Relaxed surfaces of Zn2Fe3RhO8 (Cm)

Miller indices refer to the conventional cell with roughly a = 10.3 Å, b = 6.0 Å, c = 6.0 Å, beta = 125.3°. A slab's termination, or an adsorbate's site, needn't be the most stable one. Unless it was free, the lattice is the bulk crystal's, which may come from another functional.

A (010) slab with OH added as an adsorbate (Fe9HO25Rh3Zn6, net moment 14.9 μB), relaxed in r2SCAN+U with the first 11 atoms held:
44
Lattice="5.9915 0 0 0.0265 8.4125 0 0 0 23.38" pbc="T T F"
O 1.58 4.515 6.017
O 1.488 8.222 5.998
Fe 1.499 6.443 6.144
Fe 1.441 1.074 7.355
Zn 0.172 4.079 7.425
O 2.963 2.186 7.532
O 5.928 2.171 7.503
Rh 2.955 4.201 7.459
O 0.102 6.164 7.487
O 2.918 6.254 7.488
Zn 4.546 7.142 7.85
Fe 4.485 2.113 8.821
O 4.497 4.143 8.861
O 1.634 4.342 8.894
Fe 1.494 6.362 8.992
O 1.474 8.346 8.981
O 4.531 0.126 9.077
O 5.921 2.026 10.444
Zn 1.606 3.018 10.409
Fe 4.423 5.233 10.425
O 0.059 6.311 10.417
O 2.923 6.389 10.362
Rh 0.017 0.025 10.462
Zn 3.037 0.082 10.514
O 3.262 2.068 10.463
O 1.681 4.337 11.922
Fe 1.474 6.38 11.887
O 1.518 8.379 11.867
O 4.622 0.11 11.956
O 4.523 4.139 11.955
Fe 4.553 2.108 12.053
O 3.023 6.247 13.097
O 3.027 2.23 13.347
Rh 3.019 4.236 13.318
O 5.973 2.328 13.383
O 0.264 6.172 13.425
Fe 1.45 1.16 13.464
Zn 0.236 4.212 13.481
Zn 4.699 7.326 13.518
Fe 1.968 6.619 14.729
O 1.834 4.603 14.802
O 1.32 8.318 14.773
O 3.836 7.158 15.298
H 3.869 7.919 15.886

A (010) slab with OH added as an adsorbate (Fe9HO25Rh3Zn6, net moment 14 μB), relaxed in r2SCAN+U with the first 11 atoms held:
44
Lattice="5.9915 0 0 0.0265 8.4125 0 0 0 23.38" pbc="T T F"
O 1.58 4.515 6.017
O 1.488 8.222 5.998
Fe 1.499 6.443 6.144
Fe 1.441 1.074 7.355
Zn 0.172 4.079 7.425
O 2.963 2.186 7.532
O 5.928 2.171 7.503
Rh 2.955 4.201 7.459
O 0.102 6.164 7.487
O 2.918 6.254 7.488
Zn 4.546 7.142 7.85
Fe 4.485 2.107 8.817
O 4.498 4.141 8.868
O 1.635 4.347 8.893
Fe 1.483 6.367 8.995
O 1.48 8.344 8.976
O 4.538 0.12 9.08
O 5.923 2.028 10.448
Zn 1.613 3.014 10.385
Fe 4.415 5.245 10.411
O 2.922 6.396 10.363
Rh 0.027 0.019 10.47
Zn 3.037 0.076 10.499
O 3.259 2.055 10.461
O 0.069 6.301 10.452
O 1.717 4.334 11.91
Fe 1.525 6.387 11.911
O 1.531 8.373 11.887
O 4.63 0.095 11.974
Fe 4.542 2.068 12.037
O 4.466 4.138 11.953
O 3.082 6.258 13.117
Zn 0.118 4.221 13.231
O 3.025 2.249 13.367
O 5.973 2.339 13.367
Rh 2.996 4.236 13.391
Fe 1.441 1.173 13.451
O 0.353 6.108 13.497
Zn 4.808 7.309 13.517
Fe 2.094 6.708 14.771
O 1.329 8.348 14.779
O 2.277 4.733 15.012
O 3.926 7.341 15.284
H 3.943 8.174 15.765

A (010) slab with O added as an adsorbate (Fe9O25Rh3Zn6, net moment 15 μB), relaxed in r2SCAN+U with the first 11 atoms held:
43
Lattice="5.9915 0 0 0.0265 8.4125 0 0 0 23.38" pbc="T T F"
O 1.58 4.515 6.017
O 1.488 8.222 5.998
Fe 1.499 6.443 6.144
Fe 1.441 1.074 7.355
Zn 0.172 4.079 7.425
O 2.963 2.186 7.532
O 5.928 2.171 7.503
Rh 2.955 4.201 7.459
O 0.102 6.164 7.487
O 2.918 6.254 7.488
Zn 4.546 7.142 7.85
Fe 4.484 2.107 8.819
O 4.511 4.142 8.845
O 1.64 4.36 8.9
Fe 1.476 6.355 9.011
O 1.487 8.331 8.982
O 4.524 0.122 9.067
O 5.889 2.025 10.439
O 3.219 2.083 10.432
Zn 1.568 3.042 10.424
Fe 4.427 5.213 10.396
O 2.932 6.38 10.438
Rh 0.008 0.011 10.456
Zn 2.964 0.119 10.454
O 0.074 6.303 10.49
O 4.549 0.088 11.877
O 1.651 4.354 11.937
Fe 1.585 6.322 11.939
O 1.485 8.303 11.92
Fe 4.464 2.093 12.035
O 4.424 4.188 11.963
Zn 4.637 7.086 13.098
Zn 0.068 4.148 13.201
O 2.991 2.164 13.319
O 5.927 2.271 13.331
Fe 1.425 1.151 13.472
Rh 2.961 4.182 13.501
O 0.198 6.078 13.542
O 2.952 6.271 13.486
Fe 1.574 6.668 14.835
O 1.387 0.013 14.9
O 2.305 4.065 15.26
O 1.921 5.199 15.962

A (010) slab with O added as an adsorbate (Fe9O25Rh3Zn6, net moment 13 μB), relaxed in r2SCAN+U with the first 11 atoms held:
43
Lattice="5.9915 0 0 0.0265 8.4125 0 0 0 23.38" pbc="T T F"
O 1.58 4.515 6.017
O 1.488 8.222 5.998
Fe 1.499 6.443 6.144
Fe 1.441 1.074 7.355
Zn 0.172 4.079 7.425
O 2.963 2.186 7.532
O 5.928 2.171 7.503
Rh 2.955 4.201 7.459
O 0.102 6.164 7.487
O 2.918 6.254 7.488
Zn 4.546 7.142 7.85
Fe 4.482 2.105 8.818
O 4.5 4.14 8.862
O 1.636 4.347 8.893
Fe 1.491 6.37 8.994
O 1.471 8.345 8.976
O 4.531 0.116 9.087
Zn 1.621 3.014 10.385
Fe 4.414 5.245 10.4
O 0.057 6.311 10.44
O 2.914 6.389 10.371
Rh 0.026 0.023 10.475
Zn 3.054 0.071 10.518
O 5.932 2.029 10.453
O 3.27 2.058 10.469
O 4.506 4.16 11.944
O 1.69 4.344 11.906
Fe 1.459 6.402 11.909
O 1.542 8.389 11.867
O 4.65 0.089 12.016
Fe 4.571 2.065 12.044
O 3.031 6.283 13.083
O 3.046 2.272 13.341
Zn 0.124 4.235 13.286
Rh 3.012 4.265 13.336
Fe 1.487 1.205 13.417
O 0.011 2.349 13.379
O 0.364 6.121 13.548
Zn 4.827 7.35 13.638
Fe 2.201 6.755 14.705
O 1.349 8.284 14.677
O 2.384 4.827 14.952
O 3.726 7.226 15.252

A (010) slab with O added as an adsorbate (Fe9O25Rh3Zn6, net moment 13 μB), relaxed in r2SCAN+U with the first 11 atoms held:
43
Lattice="5.9915 0 0 0.0265 8.4125 0 0 0 23.38" pbc="T T F"
O 1.58 4.515 6.017
O 1.488 8.222 5.998
Fe 1.499 6.443 6.144
Fe 1.441 1.074 7.355
Zn 0.172 4.079 7.425
O 2.963 2.186 7.532
O 5.928 2.171 7.503
Rh 2.955 4.201 7.459
O 0.102 6.164 7.487
O 2.918 6.254 7.488
Zn 4.546 7.142 7.85
Fe 4.488 2.106 8.821
O 4.496 4.142 8.871
O 1.634 4.344 8.891
Fe 1.483 6.37 8.99
O 1.474 8.346 8.974
O 4.54 0.116 9.086
O 2.922 6.396 10.341
O 5.931 2.021 10.449
Zn 1.621 3.003 10.377
Fe 4.416 5.252 10.412
Rh 0.032 0.015 10.476
Zn 3.056 0.071 10.512
O 3.272 2.053 10.467
O 0.068 6.301 10.454
O 1.706 4.338 11.895
Fe 1.513 6.401 11.899
O 1.548 8.382 11.876
O 4.654 0.079 12.009
O 4.51 4.127 11.95
Fe 4.565 2.047 12.052
O 3.097 6.247 13.018
O 3.044 2.259 13.348
Zn 0.137 4.232 13.259
Rh 3.018 4.262 13.333
Fe 1.474 1.189 13.441
O 0.016 2.349 13.365
O 0.392 6.118 13.568
Zn 4.794 7.32 13.628
Fe 2.105 6.748 14.721
O 1.252 8.31 14.72
O 2.362 4.797 14.958
O 3.658 7.292 15.227

A (010) slab with O2H added as an adsorbate (Fe9HO26Rh3Zn6, net moment 14 μB), relaxed in r2SCAN+U with the first 11 atoms held:
45
Lattice="5.9915 0 0 0.0265 8.4125 0 0 0 23.38" pbc="T T F"
O 1.58 4.515 6.017
O 1.488 8.222 5.998
Fe 1.499 6.443 6.144
Fe 1.441 1.074 7.355
Zn 0.172 4.079 7.425
O 2.963 2.186 7.532
O 5.928 2.171 7.503
Rh 2.955 4.201 7.459
O 0.102 6.164 7.487
O 2.918 6.254 7.488
Zn 4.546 7.142 7.85
Fe 4.481 2.119 8.814
O 4.507 4.15 8.857
O 1.635 4.352 8.896
Fe 1.489 6.346 9.016
O 1.488 8.328 8.979
O 4.511 0.131 9.054
Rh 5.989 0.016 10.435
Zn 2.961 0.134 10.432
O 5.892 2.029 10.429
O 3.228 2.114 10.434
Zn 1.566 3.042 10.424
Fe 4.424 5.195 10.432
O 0.058 6.302 10.463
O 2.92 6.353 10.452
O 4.522 0.11 11.837
Fe 1.513 6.361 11.949
O 1.496 8.331 11.868
Fe 4.491 2.1 12.031
O 4.507 4.162 12.018
O 1.632 4.356 11.961
Zn 4.546 7.136 13.084
O 2.969 2.192 13.311
O 5.924 2.186 13.347
Zn 0.126 4.106 13.386
Rh 2.948 4.193 13.398
O 2.908 6.25 13.443
Fe 1.437 1.09 13.461
O 0.127 6.18 13.461
O 1.582 4.468 14.768
O 1.484 8.239 14.791
Fe 1.478 6.467 14.876
H 1.559 4.449 16.722
O 1.833 6.293 16.693
O 1.167 5.196 17.225

A (010) slab with O2H added as an adsorbate (Fe9HO26Rh3Zn6, net moment 12 μB), relaxed in r2SCAN+U with the first 11 atoms held:
45
Lattice="5.9915 0 0 0.0265 8.4125 0 0 0 23.38" pbc="T T F"
O 1.58 4.515 6.017
O 1.488 8.222 5.998
Fe 1.499 6.443 6.144
Fe 1.441 1.074 7.355
Zn 0.172 4.079 7.425
O 2.963 2.186 7.532
O 5.928 2.171 7.503
Rh 2.955 4.201 7.459
O 0.102 6.164 7.487
O 2.918 6.254 7.488
Zn 4.546 7.142 7.85
Fe 4.48 2.121 8.816
O 4.505 4.15 8.86
O 1.634 4.35 8.895
Fe 1.493 6.346 9.012
O 1.482 8.329 8.979
O 4.508 0.132 9.054
Rh 5.986 0.018 10.436
Zn 2.968 0.13 10.434
O 5.893 2.028 10.434
O 3.232 2.113 10.439
Zn 1.569 3.042 10.426
Fe 4.419 5.194 10.438
O 0.052 6.303 10.448
O 2.919 6.355 10.443
O 4.522 0.105 11.85
Fe 1.484 6.364 11.933
O 1.504 8.342 11.855
Fe 4.493 2.101 12.04
O 4.529 4.161 12.025
O 1.65 4.362 11.953
Zn 4.589 7.159 13.138
O 2.969 2.196 13.325
Fe 1.44 1.08 13.446
O 5.935 2.18 13.355
Zn 0.14 4.112 13.387
Rh 2.959 4.203 13.397
O 0.179 6.202 13.442
O 2.899 6.279 13.418
O 1.443 8.158 14.739
O 1.548 4.514 14.763
Fe 1.624 6.431 14.821
O 2.635 6.323 16.328
O 1.308 6.14 16.828
H 1.235 5.163 16.851

A (010) slab with O2H added as an adsorbate (Fe9HO26Rh3Zn6, net moment 14 μB), relaxed in r2SCAN+U with the first 11 atoms held:
45
Lattice="5.9915 0 0 0.0265 8.4125 0 0 0 23.38" pbc="T T F"
O 1.58 4.515 6.017
O 1.488 8.222 5.998
Fe 1.499 6.443 6.144
Fe 1.441 1.074 7.355
Zn 0.172 4.079 7.425
O 2.963 2.186 7.532
O 5.928 2.171 7.503
Rh 2.955 4.201 7.459
O 0.102 6.164 7.487
O 2.918 6.254 7.488
Zn 4.546 7.142 7.85
Fe 4.482 2.117 8.818
O 4.501 4.148 8.868
O 1.632 4.346 8.893
Fe 1.491 6.355 8.995
O 1.483 8.337 8.981
O 4.521 0.127 9.068
O 5.912 2.025 10.44
Zn 1.59 3.034 10.415
Fe 4.424 5.212 10.438
O 0.058 6.302 10.441
O 2.918 6.364 10.397
Rh 0.008 0.016 10.453
Zn 3.004 0.107 10.467
O 3.25 2.096 10.454
O 4.567 0.099 11.907
O 1.654 4.349 11.949
Fe 1.5 6.376 11.889
O 1.515 8.358 11.867
Fe 4.535 2.089 12.036
O 4.544 4.154 12.011
O 2.981 6.243 13.213
O 3.019 2.214 13.344
Fe 1.471 1.128 13.439
O 5.96 2.225 13.37
Zn 0.165 4.15 13.392
Rh 2.994 4.224 13.369
Zn 4.63 7.299 13.397
O 0.232 6.223 13.491
O 1.673 4.52 14.766
Fe 1.726 6.463 14.76
O 1.608 8.275 14.789
O 4.054 7.664 15.404
H 3.318 8.332 15.392
O 3.314 6.495 15.815

A (010) slab with OH added as an adsorbate (Fe9HO25Rh3Zn6, net moment 14 μB), relaxed in r2SCAN+U with the first 11 atoms held:
44
Lattice="5.9915 0 0 0.0265 8.4125 0 0 0 23.38" pbc="T T F"
O 1.58 4.515 6.017
O 1.488 8.222 5.998
Fe 1.499 6.443 6.144
Fe 1.441 1.074 7.355
Zn 0.172 4.079 7.425
O 2.963 2.186 7.532
O 5.928 2.171 7.503
Rh 2.955 4.201 7.459
O 0.102 6.164 7.487
O 2.918 6.254 7.488
Zn 4.546 7.142 7.85
Fe 4.482 2.118 8.813
O 4.506 4.144 8.848
O 1.636 4.347 8.903
Fe 1.494 6.347 8.997
O 1.5 8.329 8.976
O 4.514 0.134 9.057
Rh 0.009 0.025 10.43
Zn 2.961 0.147 10.444
O 5.923 2.035 10.418
Fe 4.419 5.183 10.428
O 0.042 6.309 10.433
O 2.911 6.33 10.43
O 3.252 2.133 10.451
Zn 1.59 3.088 10.505
O 4.526 0.14 11.819
Fe 1.474 6.284 11.878
O 1.519 8.317 11.862
Fe 4.597 2.136 12.017
O 4.488 4.157 12.007
O 1.545 4.324 12.062
Zn 4.591 7.162 13.054
O 0.023 2.117 13.329
O 3.046 2.266 13.323
O 2.964 6.249 13.33
Rh 3.027 4.227 13.431
O 0.187 6.28 13.42
Fe 1.536 1.059 13.461
Zn 0.159 4.054 13.723
Fe 1.589 6.5 14.726
O 4.488 4.31 14.789
O 1.712 4.577 14.904
O 1.73 8.278 14.87
H 4.298 3.618 15.434

A (010) slab with OH added as an adsorbate (Fe9HO25Rh3Zn6, net moment 12 μB), relaxed in r2SCAN+U with the first 11 atoms held:
44
Lattice="5.9915 0 0 0.0265 8.4125 0 0 0 23.38" pbc="T T F"
O 1.58 4.515 6.017
O 1.488 8.222 5.998
Fe 1.499 6.443 6.144
Fe 1.441 1.074 7.355
Zn 0.172 4.079 7.425
O 2.963 2.186 7.532
O 5.928 2.171 7.503
Rh 2.955 4.201 7.459
O 0.102 6.164 7.487
O 2.918 6.254 7.488
Zn 4.546 7.142 7.85
Fe 4.476 2.125 8.789
O 4.513 4.147 8.838
O 1.638 4.328 8.906
O 4.483 0.15 9.044
Fe 1.503 6.335 9.006
O 1.481 8.333 8.97
Zn 2.96 0.131 10.425
Rh 5.98 0.052 10.42
Fe 4.445 5.178 10.425
O 0.046 6.342 10.413
O 2.935 6.334 10.418
O 5.863 2.058 10.459
O 3.274 2.153 10.49
Zn 1.571 3.106 10.55
O 4.527 0.25 11.816
O 1.519 8.346 11.805
Fe 4.547 2.16 11.95
Fe 1.487 6.287 11.894
O 4.494 4.071 11.958
O 1.496 4.353 12.025
Zn 4.578 7.278 13.105
O 5.945 2.131 13.179
O 3.115 2.255 13.214
O 2.964 6.331 13.318
Fe 1.545 1.107 13.376
Rh 3.042 4.286 13.382
O 0.164 6.351 13.371
Zn 0.145 4.074 13.694
Fe 1.571 6.539 14.7
O 4.507 4.352 14.762
O 1.67 4.638 14.847
O 1.662 8.345 14.789
H 4.319 3.648 15.392

A (010) slab with OH added as an adsorbate (Fe9HO25Rh3Zn6, net moment 16 μB), relaxed in r2SCAN+U with the first 11 atoms held:
44
Lattice="5.9915 0 0 0.0265 8.4125 0 0 0 23.38" pbc="T T F"
O 1.58 4.515 6.017
O 1.488 8.222 5.998
Fe 1.499 6.443 6.144
Fe 1.441 1.074 7.355
Zn 0.172 4.079 7.425
O 2.963 2.186 7.532
O 5.928 2.171 7.503
Rh 2.955 4.201 7.459
O 0.102 6.164 7.487
O 2.918 6.254 7.488
Zn 4.546 7.142 7.85
Fe 4.479 2.122 8.821
O 4.51 4.151 8.852
O 1.636 4.348 8.903
Fe 1.493 6.344 8.994
O 1.496 8.326 8.979
O 4.519 0.132 9.058
Rh 0.008 0.027 10.435
Zn 2.959 0.148 10.442
O 5.9 2.036 10.425
O 3.229 2.121 10.444
Fe 4.427 5.185 10.431
O 0.049 6.308 10.439
O 2.922 6.336 10.432
Zn 1.569 3.068 10.494
O 4.533 0.129 11.82
Fe 1.497 6.307 11.879
O 1.509 8.322 11.872
Fe 4.543 2.123 12.044
O 4.466 4.155 12.011
O 1.582 4.338 12.037
Zn 4.602 7.154 13.054
O 0.012 2.144 13.331
O 3.027 2.218 13.333
Rh 3.008 4.25 13.426
O 0.179 6.222 13.415
O 2.957 6.286 13.361
Fe 1.518 1.083 13.479
Zn 0.119 4.077 13.667
Fe 1.571 6.502 14.733
O 4.451 4.239 14.794
O 1.687 4.546 14.855
O 1.61 8.278 14.882
H 4.334 3.411 15.278

A (010) slab with OH added as an adsorbate (Fe9HO25Rh3Zn6, net moment 14 μB), relaxed in r2SCAN+U with the first 11 atoms held:
44
Lattice="5.9915 0 0 0.0265 8.4125 0 0 0 23.38" pbc="T T F"
O 1.58 4.515 6.017
O 1.488 8.222 5.998
Fe 1.499 6.443 6.144
Fe 1.441 1.074 7.355
Zn 0.172 4.079 7.425
O 2.963 2.186 7.532
O 5.928 2.171 7.503
Rh 2.955 4.201 7.459
O 0.102 6.164 7.487
O 2.918 6.254 7.488
Zn 4.546 7.142 7.85
Fe 4.48 2.12 8.814
O 4.507 4.147 8.847
O 1.636 4.346 8.901
Fe 1.494 6.346 8.998
O 1.501 8.328 8.976
O 4.517 0.135 9.056
Rh 0.012 0.027 10.43
Zn 2.964 0.146 10.442
O 5.922 2.037 10.42
O 3.249 2.133 10.447
Fe 4.421 5.184 10.431
O 0.042 6.312 10.432
O 2.909 6.327 10.432
Zn 1.59 3.09 10.508
O 4.526 0.138 11.815
Fe 1.474 6.287 11.882
O 1.521 8.32 11.861
Fe 4.594 2.136 12.015
O 4.492 4.157 12.004
O 1.543 4.324 12.066
Zn 4.588 7.162 13.053
O 0.016 2.116 13.333
O 3.038 2.265 13.314
O 2.961 6.244 13.33
Rh 3.024 4.226 13.433
O 0.187 6.283 13.417
Fe 1.525 1.058 13.465
Zn 0.155 4.052 13.719
Fe 1.584 6.495 14.726
O 4.48 4.331 14.787
O 1.699 4.576 14.906
O 1.719 8.276 14.868
H 4.284 3.694 15.484

A (010) slab with O added as an adsorbate (Fe9O25Rh3Zn6, net moment 11 μB), relaxed in r2SCAN+U with the first 11 atoms held:
43
Lattice="5.9915 0 0 0.0265 8.4125 0 0 0 23.38" pbc="T T F"
O 1.58 4.515 6.017
O 1.488 8.222 5.998
Fe 1.499 6.443 6.144
Fe 1.441 1.074 7.355
Zn 0.172 4.079 7.425
O 2.963 2.186 7.532
O 5.928 2.171 7.503
Rh 2.955 4.201 7.459
O 0.102 6.164 7.487
O 2.918 6.254 7.488
Zn 4.546 7.142 7.85
Fe 4.475 2.125 8.785
O 4.512 4.147 8.835
O 1.639 4.327 8.908
O 4.489 0.151 9.043
Fe 1.502 6.335 9.007
O 1.484 8.334 8.969
Zn 2.962 0.13 10.419
Rh 5.986 0.053 10.419
Fe 4.435 5.183 10.417
O 0.036 6.342 10.41
O 2.924 6.333 10.413
O 5.875 2.058 10.453
O 3.281 2.156 10.486
Zn 1.579 3.127 10.578
O 4.53 0.25 11.811
O 1.529 8.351 11.802
Fe 4.562 2.161 11.938
O 4.51 4.066 11.933
Fe 1.454 6.29 11.901
O 1.511 4.365 12.062
Zn 4.568 7.287 13.118
O 5.961 2.12 13.167
O 3.121 2.27 13.195
O 2.963 6.314 13.295
Fe 1.563 1.102 13.379
Rh 3.108 4.281 13.415
O 0.181 6.414 13.396
Zn 0.166 4.03 13.773
O 4.481 4.4 14.64
Fe 1.593 6.546 14.716
O 1.705 4.644 14.843
O 1.744 8.345 14.783

A (010) slab with O added as an adsorbate (Fe9O25Rh3Zn6, net moment 13 μB), relaxed in r2SCAN+U with the first 11 atoms held:
43
Lattice="5.9915 0 0 0.0265 8.4125 0 0 0 23.38" pbc="T T F"
O 1.58 4.515 6.017
O 1.488 8.222 5.998
Fe 1.499 6.443 6.144
Fe 1.441 1.074 7.355
Zn 0.172 4.079 7.425
O 2.963 2.186 7.532
O 5.928 2.171 7.503
Rh 2.955 4.201 7.459
O 0.102 6.164 7.487
O 2.918 6.254 7.488
Zn 4.546 7.142 7.85
Fe 4.479 2.119 8.815
O 4.51 4.15 8.85
O 1.637 4.349 8.906
Fe 1.492 6.345 8.994
O 1.498 8.326 8.979
O 4.523 0.13 9.061
Rh 0.012 0.025 10.439
Zn 2.955 0.15 10.44
O 5.915 2.039 10.424
O 3.234 2.124 10.433
Fe 4.418 5.186 10.427
O 0.045 6.307 10.442
O 2.91 6.335 10.439
Zn 1.583 3.089 10.515
O 4.521 0.134 11.82
Fe 1.481 6.303 11.881
O 1.516 8.316 11.887
Fe 4.555 2.127 12.01
O 4.485 4.152 11.995
O 1.629 4.342 12.08
Zn 4.586 7.169 13.058
O 0.007 2.147 13.313
O 3.016 2.248 13.313
O 0.16 6.233 13.416
O 2.952 6.268 13.379
Fe 1.512 1.083 13.486
Rh 3.071 4.241 13.505
Zn 0.147 4.061 13.658
O 4.412 4.293 14.678
Fe 1.542 6.505 14.744
O 1.669 4.561 14.869
O 1.618 8.277 14.876

A (010) slab with O2H added as an adsorbate (Fe9HO26Rh3Zn6, net moment 14 μB), relaxed in r2SCAN+U with the first 11 atoms held:
45
Lattice="5.9915 0 0 0.0265 8.4125 0 0 0 23.38" pbc="T T F"
O 1.58 4.515 6.017
O 1.488 8.222 5.998
Fe 1.499 6.443 6.144
Fe 1.441 1.074 7.355
Zn 0.172 4.079 7.425
O 2.963 2.186 7.532
O 5.928 2.171 7.503
Rh 2.955 4.201 7.459
O 0.102 6.164 7.487
O 2.918 6.254 7.488
Zn 4.546 7.142 7.85
Fe 4.48 2.121 8.819
O 4.508 4.151 8.851
O 1.631 4.348 8.903
Fe 1.494 6.345 8.992
O 1.495 8.329 8.981
O 4.52 0.13 9.062
Rh 0.008 0.03 10.44
Zn 2.96 0.153 10.445
O 5.91 2.036 10.426
O 3.239 2.126 10.438
Fe 4.424 5.185 10.434
O 0.044 6.314 10.433
O 2.913 6.337 10.434
Zn 1.579 3.08 10.5
O 4.528 0.137 11.83
Fe 1.487 6.328 11.869
O 1.515 8.332 11.881
Fe 4.542 2.133 12.035
O 4.487 4.164 12.013
O 1.624 4.346 12.046
Zn 4.591 7.167 13.076
O 0.007 2.165 13.32
O 3.019 2.235 13.333
O 2.945 6.276 13.347
O 0.173 6.231 13.396
Fe 1.507 1.092 13.494
Rh 3.02 4.252 13.465
Zn 0.158 4.09 13.619
Fe 1.557 6.501 14.731
O 4.449 4.23 14.783
O 1.67 4.568 14.893
O 1.601 8.275 14.884
O 4.415 5.367 15.683
H 3.913 4.977 16.416

A (010) slab with O2H added as an adsorbate (Fe9HO26Rh3Zn6, net moment 12 μB), relaxed in r2SCAN+U with the first 11 atoms held:
45
Lattice="5.9915 0 0 0.0265 8.4125 0 0 0 23.38" pbc="T T F"
O 1.58 4.515 6.017
O 1.488 8.222 5.998
Fe 1.499 6.443 6.144
Fe 1.441 1.074 7.355
Zn 0.172 4.079 7.425
O 2.963 2.186 7.532
O 5.928 2.171 7.503
Rh 2.955 4.201 7.459
O 0.102 6.164 7.487
O 2.918 6.254 7.488
Zn 4.546 7.142 7.85
Fe 4.473 2.121 8.79
O 4.508 4.141 8.844
O 1.636 4.328 8.904
O 4.481 0.148 9.045
Fe 1.501 6.333 9.005
O 1.475 8.33 8.974
Rh 5.975 0.045 10.425
Zn 2.958 0.122 10.429
Fe 4.434 5.168 10.435
O 0.034 6.334 10.405
O 2.927 6.327 10.415
O 3.271 2.143 10.486
O 5.86 2.051 10.469
Zn 1.57 3.1 10.547
O 4.525 0.235 11.825
O 1.513 8.343 11.81
Fe 1.463 6.283 11.888
Fe 4.539 2.146 11.955
O 4.488 4.06 11.97
O 1.493 4.337 12.037
Zn 4.551 7.27 13.131
O 5.927 2.113 13.199
O 3.103 2.233 13.201
O 2.937 6.31 13.304
Fe 1.539 1.093 13.384
Rh 3.041 4.268 13.403
O 0.145 6.339 13.368
Zn 0.172 4.041 13.681
Fe 1.547 6.529 14.695
O 4.48 4.198 14.777
O 1.667 8.329 14.79
O 1.658 4.631 14.866
O 4.482 5.403 15.6
H 3.931 5.084 16.329

A (010) slab with O2H added as an adsorbate (Fe9HO26Rh3Zn6, net moment 14 μB), relaxed in r2SCAN+U with the first 11 atoms held:
45
Lattice="5.9915 0 0 0.0265 8.4125 0 0 0 23.38" pbc="T T F"
O 1.58 4.515 6.017
O 1.488 8.222 5.998
Fe 1.499 6.443 6.144
Fe 1.441 1.074 7.355
Zn 0.172 4.079 7.425
O 2.963 2.186 7.532
O 5.928 2.171 7.503
Rh 2.955 4.201 7.459
O 0.102 6.164 7.487
O 2.918 6.254 7.488
Zn 4.546 7.142 7.85
Fe 4.478 2.119 8.817
O 4.508 4.149 8.856
O 1.635 4.351 8.899
Fe 1.49 6.345 8.997
O 1.494 8.326 8.979
O 4.517 0.132 9.057
Rh 0.003 0.022 10.438
Zn 2.948 0.147 10.437
O 5.897 2.034 10.446
O 3.222 2.121 10.428
Fe 4.421 5.18 10.439
O 0.046 6.305 10.44
O 2.919 6.339 10.44
Zn 1.566 3.077 10.484
O 4.515 0.127 11.816
Fe 1.497 6.314 11.882
O 1.503 8.32 11.888
Fe 4.499 2.116 12.024
O 4.473 4.148 12.023
O 1.593 4.344 12.021
Zn 4.565 7.165 13.059
O 2.979 2.201 13.313
O 5.916 2.128 13.405
O 0.144 6.223 13.403
O 2.94 6.275 13.415
Fe 1.469 1.079 13.496
Zn 0.131 4.095 13.499
Rh 2.999 4.229 13.495
Fe 1.513 6.499 14.746
O 4.447 4.186 14.771
O 1.631 4.543 14.834
O 1.535 8.269 14.89
H 4.915 2.399 15.07
O 4.436 3.052 15.629

A (010) slab with O2H added as an adsorbate (Fe9HO26Rh3Zn6, net moment 16 μB), relaxed in r2SCAN+U with the first 11 atoms held:
45
Lattice="5.9915 0 0 0.0265 8.4125 0 0 0 23.38" pbc="T T F"
O 1.58 4.515 6.017
O 1.488 8.222 5.998
Fe 1.499 6.443 6.144
Fe 1.441 1.074 7.355
Zn 0.172 4.079 7.425
O 2.963 2.186 7.532
O 5.928 2.171 7.503
Rh 2.955 4.201 7.459
O 0.102 6.164 7.487
O 2.918 6.254 7.488
Zn 4.546 7.142 7.85
Fe 4.478 2.119 8.817
O 4.509 4.149 8.855
O 1.636 4.35 8.9
Fe 1.492 6.345 8.996
O 1.494 8.326 8.98
O 4.518 0.132 9.058
Rh 0.004 0.023 10.438
Zn 2.95 0.147 10.441
O 5.899 2.034 10.44
O 3.223 2.12 10.432
Fe 4.425 5.182 10.436
O 0.048 6.308 10.44
O 2.922 6.338 10.438
Zn 1.566 3.075 10.487
O 4.523 0.127 11.819
Fe 1.499 6.31 11.883
O 1.501 8.322 11.884
Fe 4.513 2.121 12.026
O 4.478 4.149 12.015
O 1.582 4.341 12.027
Zn 4.58 7.157 13.054
O 2.99 2.205 13.308
O 5.934 2.136 13.396
O 0.16 6.219 13.41
O 2.949 6.273 13.392
Fe 1.48 1.081 13.497
Rh 3.009 4.232 13.465
Zn 0.139 4.091 13.558
Fe 1.54 6.492 14.748
O 4.44 4.228 14.774
O 1.649 4.536 14.842
O 1.567 8.268 14.883
H 4.796 2.413 15.112
O 4.411 3.119 15.672

A (010) slab with O2H added as an adsorbate (Fe9HO26Rh3Zn6, net moment 12 μB), relaxed in r2SCAN+U with the first 11 atoms held:
45
Lattice="5.9915 0 0 0.0265 8.4125 0 0 0 23.38" pbc="T T F"
O 1.58 4.515 6.017
O 1.488 8.222 5.998
Fe 1.499 6.443 6.144
Fe 1.441 1.074 7.355
Zn 0.172 4.079 7.425
O 2.963 2.186 7.532
O 5.928 2.171 7.503
Rh 2.955 4.201 7.459
O 0.102 6.164 7.487
O 2.918 6.254 7.488
Zn 4.546 7.142 7.85
Fe 4.476 2.123 8.787
O 4.512 4.146 8.836
O 1.638 4.329 8.907
O 4.484 0.149 9.044
Fe 1.502 6.337 9.007
O 1.483 8.333 8.971
Zn 2.961 0.128 10.43
Rh 5.981 0.052 10.421
Fe 4.445 5.18 10.42
O 0.045 6.343 10.415
O 2.934 6.334 10.416
O 3.279 2.15 10.488
O 5.867 2.057 10.458
Zn 1.574 3.107 10.55
O 4.534 0.251 11.822
O 1.515 8.343 11.809
Fe 4.552 2.164 11.946
Fe 1.486 6.279 11.897
O 4.504 4.074 11.951
O 1.497 4.348 12.026
Zn 4.595 7.289 13.12
O 5.951 2.143 13.18
O 3.119 2.259 13.189
O 2.972 6.341 13.314
Fe 1.553 1.115 13.372
Rh 3.062 4.295 13.373
O 0.165 6.325 13.393
Zn 0.177 4.046 13.735
Fe 1.583 6.547 14.701
O 4.478 4.431 14.753
O 1.663 8.347 14.778
O 1.706 4.633 14.877
O 4.22 3.49 15.827
H 3.294 3.732 16.017
